Relaxed structures: Cd(0001) on N-ended Ti3AlN(001) (antiperovskite structure)

The metal film is strained to fit the substrate, and the learned potential PET-MAD placed it. DFT then relaxed the substrate's upper half and the film's two nearest planes, with the rest of the film rigid.

The strained film alone (64 Cd atoms), relaxed in r2SCAN+rVV10:
64
Lattice="4.1047 4.1047 0 -16.4188 12.3141 0 0 0 28.8167" pbc="T T F"
Cd -2.673 2.762 14.496
Cd -9.104 7.096 14.531
Cd -4.221 8.386 14.54
Cd -12.679 10.698 14.527
Cd -7.802 11.975 14.531
Cd -11.393 15.578 14.467
Cd 0.153 1.99 14.611
Cd 2.204 4.04 14.628
Cd -0.619 4.814 14.572
Cd -3.445 5.577 14.592
Cd -6.276 6.337 14.576
Cd -1.392 7.631 14.571
Cd -7.048 9.143 14.559
Cd -9.857 9.926 14.63
Cd -10.625 12.748 14.591
Cd -13.447 13.528 14.625
Cd -5.406 9.599 17.341
Cd -13.878 11.891 17.349
Cd -8.994 13.187 17.347
Cd -11.819 13.953 17.344
Cd -0.273 0.35 17.36
Cd 1.775 2.402 17.382
Cd -1.058 3.173 17.356
Cd -3.867 3.947 17.355
Cd 1.003 5.226 17.353
Cd -1.812 6.004 17.353
Cd -4.634 6.776 17.364
Cd -7.46 7.545 17.352
Cd -10.284 8.309 17.354
Cd -2.585 8.829 17.356
Cd -8.226 10.364 17.363
Cd -11.051 11.133 17.369
Cd 0.147 1.974 20.1
Cd -2.675 2.744 20.1
Cd 2.2 4.026 20.1
Cd -0.622 4.796 20.1
Cd -3.444 5.566 20.1
Cd -6.266 6.335 20.1
Cd -9.088 7.105 20.1
Cd -1.392 7.618 20.1
Cd -4.214 8.388 20.1
Cd -7.036 9.157 20.1
Cd -9.858 9.927 20.1
Cd -12.68 10.697 20.1
Cd -7.806 11.979 20.1
Cd -10.627 12.749 20.1
Cd -13.449 13.519 20.1
Cd -11.397 15.571 20.1
Cd -0.28 0.349 22.885
Cd 1.772 2.402 22.885
Cd -1.05 3.171 22.885
Cd -3.872 3.941 22.885
Cd 1.003 5.224 22.885
Cd -1.82 5.993 22.885
Cd -4.642 6.763 22.885
Cd -7.463 7.533 22.885
Cd -10.285 8.302 22.885
Cd -2.589 8.815 22.885
Cd -5.411 9.585 22.885
Cd -8.233 10.355 22.885
Cd -11.055 11.124 22.885
Cd -13.877 11.894 22.885
Cd -9.003 13.177 22.885
Cd -11.825 13.946 22.885

The substrate's slab alone (14 Al, 14 N and 42 Ti atoms), relaxed in r2SCAN+rVV10:
70
Lattice="4.1047 4.1047 0 -16.4188 12.3141 0 0 0 28.8167" pbc="T T F"
Al 0 0.001 5.521
Ti -2.053 2.053 5.5
Ti 2.052 2.053 5.5
Al -4.104 4.105 5.521
Al 0 4.105 5.521
Ti -6.157 6.157 5.5
Ti -2.053 6.157 5.5
Al -8.209 8.21 5.521
Al -4.104 8.21 5.521
Ti -10.262 10.262 5.5
Ti -6.157 10.262 5.5
Al -12.314 12.315 5.521
Al -8.209 12.315 5.521
Ti -10.262 14.367 5.5
N -2.052 2.052 7.528
Ti 0 2.052 7.528
N 2.052 2.052 7.528
Ti -2.052 4.105 7.528
Ti 2.052 4.105 7.528
Ti -8.209 6.157 7.528
N -6.157 6.157 7.528
Ti -4.105 6.157 7.528
N -2.052 6.157 7.528
Ti 0 6.157 7.528
Ti -10.262 8.209 7.528
Ti -6.157 8.209 7.528
Ti -2.052 8.209 7.528
Ti -12.314 10.262 7.528
N -10.262 10.262 7.528
Ti -8.209 10.262 7.528
N -6.157 10.262 7.528
Ti -14.367 12.314 7.528
Ti -10.262 12.314 7.528
Ti -12.314 14.367 7.528
N -10.262 14.367 7.528
Al 0 0 9.595
Ti -2.053 2.052 9.571
Ti 2.052 2.052 9.571
Al -4.105 4.105 9.595
Al 0 4.105 9.595
Ti -6.157 6.157 9.571
Ti -2.053 6.157 9.571
Al -8.21 8.209 9.595
Al -4.105 8.209 9.595
Ti -10.262 10.262 9.571
Ti -6.157 10.262 9.571
Al -12.314 12.314 9.595
Al -8.21 12.314 9.595
Ti -10.262 14.366 9.571
Ti 0 2.052 11.46
Ti -2.053 4.104 11.459
Ti 2.052 4.104 11.459
Ti -8.21 6.157 11.46
Ti -4.105 6.157 11.46
Ti 0 6.157 11.46
Ti -10.262 8.209 11.459
Ti -6.158 8.209 11.459
Ti -2.053 8.209 11.459
Ti -12.315 10.261 11.46
Ti -8.21 10.261 11.46
Ti -14.367 12.314 11.459
Ti -10.262 12.314 11.459
Ti -12.315 14.366 11.46
N -2.053 2.052 11.778
N 2.052 2.052 11.778
N -6.157 6.157 11.778
N -2.053 6.157 11.778
N -10.262 10.261 11.778
N -6.157 10.261 11.778
N -10.262 14.366 11.778

The strained film alone (64 Cd atoms), relaxed in r2SCAN+rVV10:
64
Lattice="4.1047 4.1047 0 -16.4188 12.3141 0 0 0 28.8167" pbc="T T F"
Cd 0.086 1.895 14.068
Cd -2.736 2.665 14.067
Cd 2.138 3.948 14.067
Cd -0.684 4.717 14.067
Cd -3.506 5.487 14.067
Cd -6.328 6.257 14.067
Cd -9.15 7.026 14.068
Cd -1.454 7.539 14.067
Cd -4.276 8.309 14.067
Cd -7.098 9.079 14.068
Cd -9.919 9.848 14.068
Cd -12.741 10.618 14.067
Cd -7.867 11.901 14.067
Cd -10.689 12.67 14.067
Cd -13.511 13.44 14.067
Cd -11.459 15.492 14.067
Cd -0.346 0.28 16.879
Cd 1.707 2.333 16.88
Cd -1.115 3.102 16.879
Cd -3.937 3.872 16.879
Cd 0.937 5.155 16.879
Cd -1.885 5.924 16.879
Cd -4.707 6.694 16.879
Cd -7.529 7.464 16.88
Cd -10.351 8.233 16.879
Cd -2.654 8.746 16.879
Cd -5.477 9.516 16.879
Cd -8.299 10.285 16.88
Cd -11.12 11.055 16.879
Cd -13.942 11.825 16.88
Cd -9.068 13.107 16.879
Cd -11.89 13.877 16.879
Cd 0.09 1.895 19.641
Cd -2.732 2.665 19.641
Cd 2.143 3.948 19.641
Cd -0.679 4.717 19.641
Cd -3.501 5.487 19.641
Cd -6.323 6.257 19.641
Cd -9.145 7.026 19.641
Cd -1.449 7.54 19.641
Cd -4.271 8.309 19.641
Cd -7.093 9.079 19.641
Cd -9.915 9.848 19.641
Cd -12.737 10.618 19.641
Cd -7.863 11.901 19.641
Cd -10.685 12.67 19.641
Cd -13.507 13.44 19.641
Cd -11.454 15.492 19.641
Cd -0.337 0.271 22.427
Cd 1.715 2.323 22.427
Cd -1.107 3.093 22.427
Cd -3.929 3.862 22.427
Cd 0.945 5.145 22.427
Cd -1.877 5.915 22.427
Cd -4.699 6.684 22.427
Cd -7.521 7.454 22.427
Cd -10.343 8.224 22.427
Cd -2.646 8.737 22.427
Cd -5.468 9.506 22.427
Cd -8.29 10.276 22.427
Cd -11.112 11.046 22.427
Cd -13.934 11.815 22.427
Cd -9.06 13.098 22.427
Cd -11.882 13.868 22.427
